Relaxed structures from a DFT study of the reaction N-H* + AlCl3 → N-AlCl2* + HCl (first ligand exchange) on α-cristobalite SiO2(101) with 4.9 NH2 per nm²

They can include metastable forms and reference structures, such as a clean host or a free molecule. Learned potentials proposed many of the starting structures, and made any amorphous part.

A slab (AlCl2H23N8O56Si32), relaxed in r2SCAN+rVV10 with the first 40 atoms held:
122
Lattice="12.8567 0 0 -2.0524 12.6918 0 0 0 25" pbc="T T F"
H 7.08 2.814 6
H 3.353 5.987 6
H -0.375 9.16 6
H 8.755 12.333 6
H 1.73 0.184 6.474
H 10.859 3.357 6.474
H 7.132 6.53 6.474
H 3.405 9.703 6.474
O 5.86 1.102 7.332
O 2.133 4.275 7.332
O 11.262 7.448 7.332
O 7.535 10.621 7.332
Si 6.589 2.542 7.355
Si 2.862 5.715 7.355
Si -0.866 8.888 7.355
Si 8.264 12.061 7.355
Si 2.254 0.295 7.843
O 9.267 0.518 7.774
Si 11.383 3.467 7.843
O 5.539 3.691 7.774
Si 7.656 6.64 7.843
O 1.812 6.864 7.774
Si 3.929 9.813 7.843
O 10.941 10.037 7.774
O 0 2.816 7.898
O 9.129 5.989 7.898
O 5.402 9.162 7.898
O 1.675 12.335 7.898
Si 5.232 0.017 8.345
O 2.383 1.84 8.29
Si 1.505 3.19 8.345
O 11.512 5.013 8.29
Si 10.634 6.363 8.345
O 7.785 8.186 8.29
Si 6.907 9.536 8.345
O 4.058 11.358 8.29
O 7.806 2.577 8.414
O 4.078 5.75 8.414
O 0.351 8.923 8.414
O 9.481 12.096 8.414
Si 5.38 4.895 8.848
Si 10.775 11.237 8.847
Si 9.106 1.721 8.854
O 10.412 2.672 8.863
O 6.679 5.851 8.863
Si 1.647 8.065 8.852
O 2.952 9.018 8.868
O -0.772 12.187 8.865
O 5.245 0.623 9.844
O 1.578 3.821 9.829
O 10.66 7.011 9.822
O 6.929 10.16 9.828
O 5.19 4.326 10.345
O 10.533 10.659 10.331
O 8.923 1.168 10.361
O 1.431 7.493 10.353
O 0.259 2.026 11.205
O 9.231 5.31 11.197
Si 4.665 0.358 11.323
Si 0.948 3.483 11.267
Si 10.003 6.728 11.268
O 5.491 8.548 11.338
Si 6.321 9.941 11.303
O 1.853 11.62 11.354
O -0.155 4.626 11.602
O 5.333 11.171 11.64
O 3.63 1.542 11.711
O 9.017 7.925 11.681
Si -1.739 10.788 11.831
Si 9.469 1.362 11.875
Si 5.73 4.52 11.859
Si 1.976 7.611 11.871
O -0.263 10.138 11.884
O 10.944 0.721 12.033
O 7.195 3.881 12.042
O 3.452 6.987 11.999
Si 12.492 1.042 12.344
O 9.597 2.918 12.291
O 5.834 6.075 12.29
O -1.596 12.338 12.282
O 5.848 0.416 12.419
O 2.089 3.559 12.415
Si 8.73 4.292 12.383
O 11.224 6.692 12.353
Si 4.969 7.441 12.398
O 2.055 9.143 12.383
O 7.517 9.941 12.383
Si 1.226 10.537 12.386
Si -0.34 5.806 12.679
Si 3.433 2.726 12.796
O 4.687 3.744 12.823
O 0.965 6.744 12.825
Si 8.811 9.072 12.831
O 10.145 9.999 12.844
Si 5.134 12.276 12.815
O 8.469 0.572 12.869
N -0.177 1.844 13.849
N 9.009 5.005 13.886
H 8.531 5.899 13.992
N 5.163 8.096 13.955
N 1.328 11.201 13.959
H -0.372 3.941 14.073
H 4.995 9.088 14.095
H 0.842 12.082 14.091
N -0.649 4.933 14.209
H 0.747 1.738 14.26
N 3.168 1.999 14.33
N 4.901 11.534 14.328
N 8.504 8.472 14.367
H 3.922 1.388 14.624
H 11.975 1.673 14.558
H 7.549 8.278 14.634
H 1.09 10.584 14.723
H 3.95 11.482 14.666
H 4.873 7.566 14.762
Al 10.385 4.853 15.039
H -0.071 5.293 14.967
H 9.193 8.121 15.012
H 2.983 2.639 15.093
H 5.556 11.703 15.074
Cl 10.486 3.004 16.112
Cl 10.545 6.538 16.361

A slab (AlCl2H23N8O56Si32), relaxed in r2SCAN+rVV10 with the first 40 atoms held:
122
Lattice="12.8567 0 0 -2.0524 12.6918 0 0 0 25" pbc="T T F"
H 7.08 2.814 6
H 3.353 5.987 6
H -0.375 9.16 6
H 8.755 12.333 6
H 1.73 0.184 6.474
H 10.859 3.357 6.474
H 7.132 6.53 6.474
H 3.405 9.703 6.474
O 5.86 1.102 7.332
O 2.133 4.275 7.332
O 11.262 7.448 7.332
O 7.535 10.621 7.332
Si 6.589 2.542 7.355
Si 2.862 5.715 7.355
Si -0.866 8.888 7.355
Si 8.264 12.061 7.355
Si 2.254 0.294 7.843
O 9.266 0.518 7.774
Si 11.383 3.467 7.843
O 5.539 3.691 7.774
Si 7.656 6.64 7.843
O 1.812 6.864 7.774
Si 3.929 9.813 7.843
O 10.942 10.037 7.774
O 0 2.816 7.898
O 9.129 5.989 7.898
O 5.402 9.162 7.898
O 1.675 12.335 7.898
Si 5.232 0.017 8.345
O 2.383 1.84 8.29
Si 1.505 3.19 8.345
O 11.512 5.013 8.29
Si 10.634 6.363 8.345
O 7.785 8.186 8.29
Si 6.907 9.536 8.345
O 4.058 11.358 8.29
O 7.806 2.577 8.414
O 4.078 5.75 8.414
O 0.351 8.923 8.414
O 9.48 12.096 8.414
Si 10.778 11.236 8.85
Si 9.105 1.721 8.851
O 10.408 2.676 8.866
Si 5.377 4.894 8.852
O 6.683 5.846 8.865
Si 1.647 8.065 8.854
O 2.953 9.017 8.864
O -0.776 12.192 8.865
O 5.249 0.649 9.827
O 1.532 3.816 9.828
O 10.704 7.002 9.819
O 6.922 10.163 9.83
O 10.562 10.65 10.337
O 8.897 1.192 10.364
O 5.2 4.338 10.362
O 1.431 7.5 10.351
Si 4.628 0.446 11.3
Si 0.901 3.623 11.297
O 9.237 5.395 11.283
Si 10.041 6.813 11.263
O 5.466 8.576 11.345
Si 6.292 9.969 11.299
O 1.78 11.729 11.348
O 0.104 2.215 11.354
O 9.029 8.032 11.532
O 3.624 1.671 11.62
O -0.097 4.854 11.595
O 5.315 11.21 11.622
Si -1.744 10.833 11.848
Si 9.449 1.362 11.876
Si 5.687 4.553 11.888
Si 1.95 7.681 11.874
O 10.914 0.719 12.014
O 3.42 7.027 12.027
O -0.274 10.19 11.989
O 7.174 3.934 12.11
O -1.625 12.395 12.241
O 9.566 2.939 12.296
Si 8.719 4.301 12.336
O 5.8 6.108 12.306
O 2.09 9.24 12.287
O 5.823 0.474 12.388
Si 12.454 1.082 12.395
O 2.088 3.641 12.395
O 11.164 6.782 12.419
Si 4.931 7.481 12.413
O 7.482 9.958 12.393
Si 1.242 10.616 12.399
Si 3.399 2.773 12.797
Si -0.359 5.92 12.804
Si 8.802 9.092 12.752
Si 5.089 12.315 12.797
O 8.429 0.61 12.875
O 4.692 3.756 12.878
O 0.922 6.921 12.866
O 10.099 10.062 12.853
H 8.698 6.074 13.903
N -0.134 1.646 13.981
N 8.939 5.063 13.95
N 5.154 8.139 13.968
N 1.457 11.26 13.961
H 4.998 9.136 14.091
H 1.265 12.248 14.102
H 12.29 2.535 14.209
N 8.529 8.22 14.189
N 3.157 2.016 14.3
N -0.722 5.156 14.262
N 4.856 11.556 14.302
H 7.575 8.242 14.532
H 2.187 1.905 14.574
H 8.243 4.664 14.584
H 3.888 11.454 14.588
H 12.482 0.997 14.72
H 0.08 4.785 14.76
H 4.795 7.633 14.765
H 1.132 10.724 14.752
H 9.194 8.228 14.95
H 3.747 2.249 15.082
Al 10.553 4.96 15.118
H 5.443 11.82 15.077
Cl 10.298 3.011 15.972
Cl 10.105 6.45 16.589

A slab (AlCl2H23N8O56Si32), relaxed in r2SCAN+rVV10 with the first 40 atoms held:
122
Lattice="12.8567 0 0 -2.0524 12.6918 0 0 0 25" pbc="T T F"
H 7.08 2.814 6
H 3.353 5.987 6
H -0.375 9.16 6
H 8.755 12.333 6
H 1.73 0.184 6.474
H 10.859 3.357 6.474
H 7.132 6.53 6.474
H 3.405 9.703 6.474
O 5.86 1.102 7.332
O 2.133 4.275 7.332
O 11.262 7.448 7.332
O 7.535 10.621 7.332
Si 6.589 2.542 7.355
Si 2.862 5.715 7.355
Si -0.866 8.888 7.355
Si 8.264 12.061 7.355
Si 2.254 0.294 7.843
O 9.266 0.518 7.774
Si 11.383 3.467 7.843
O 5.539 3.691 7.774
Si 7.656 6.64 7.843
O 1.812 6.864 7.774
Si 3.929 9.813 7.843
O 10.942 10.037 7.774
O 0 2.816 7.898
O 9.129 5.989 7.898
O 5.402 9.162 7.898
O 1.675 12.335 7.898
Si 5.232 0.017 8.345
O 2.383 1.84 8.29
Si 1.505 3.19 8.345
O 11.512 5.013 8.29
Si 10.634 6.363 8.345
O 7.785 8.186 8.29
Si 6.907 9.536 8.345
O 4.058 11.358 8.29
O 7.806 2.577 8.414
O 4.078 5.75 8.414
O 0.351 8.923 8.414
O 9.48 12.096 8.414
Si 5.379 4.895 8.849
Si 10.775 11.238 8.847
Si 9.106 1.721 8.854
O 10.412 2.672 8.863
O 6.679 5.851 8.863
Si 1.647 8.065 8.852
O 2.953 9.017 8.868
O -0.772 12.187 8.866
O 5.245 0.621 9.845
O 1.579 3.822 9.828
O 10.662 7.012 9.822
O 6.929 10.161 9.828
O 5.19 4.327 10.346
O 10.531 10.661 10.332
O 8.924 1.169 10.362
O 1.43 7.493 10.353
O 0.261 2.028 11.207
O 9.231 5.312 11.199
Si 4.665 0.357 11.325
Si 0.949 3.486 11.267
Si 10.004 6.73 11.267
O 5.492 8.548 11.336
Si 6.32 9.94 11.302
O 1.85 11.621 11.356
O -0.153 4.628 11.601
O 5.331 11.17 11.64
O 3.631 1.542 11.712
O 9.019 7.929 11.677
Si -1.74 10.79 11.832
Si 9.47 1.364 11.876
Si 5.73 4.522 11.86
Si 1.975 7.611 11.871
O -0.265 10.139 11.885
O 10.945 0.724 12.035
O 7.195 3.882 12.04
O 3.451 6.987 12
Si 12.493 1.044 12.346
O 9.597 2.921 12.292
O 5.834 6.077 12.291
O -1.596 12.339 12.283
O 5.848 0.413 12.422
O 2.092 3.561 12.414
Si 8.73 4.294 12.384
O 11.224 6.694 12.353
Si 4.967 7.442 12.398
O 2.054 9.144 12.383
O 7.515 9.941 12.382
Si 1.224 10.536 12.387
Si -0.34 5.808 12.679
Si 3.434 2.727 12.797
O 4.688 3.745 12.824
O 0.964 6.746 12.826
Si 8.81 9.073 12.83
O 10.143 10.002 12.846
Si 5.136 12.276 12.815
O 8.469 0.573 12.868
N -0.175 1.847 13.85
N 9.006 5.006 13.888
H 8.532 5.903 13.992
N 5.157 8.102 13.953
N 1.323 11.197 13.962
H -0.376 3.94 14.072
H 4.999 9.097 14.087
H 0.824 12.069 14.098
N -0.651 4.933 14.208
H 0.753 1.75 14.256
N 3.165 2.002 14.331
N 4.912 11.532 14.329
N 8.501 8.463 14.361
H 3.908 1.374 14.619
H 11.982 1.672 14.563
H 7.546 8.287 14.637
H 1.095 10.572 14.724
H 3.962 11.48 14.671
H 4.853 7.581 14.761
Al 10.383 4.854 15.04
H -0.073 5.291 14.967
H 9.191 8.138 15.019
H 2.997 2.642 15.097
H 5.567 11.714 15.073
Cl 10.487 3.005 16.113
Cl 10.55 6.54 16.361
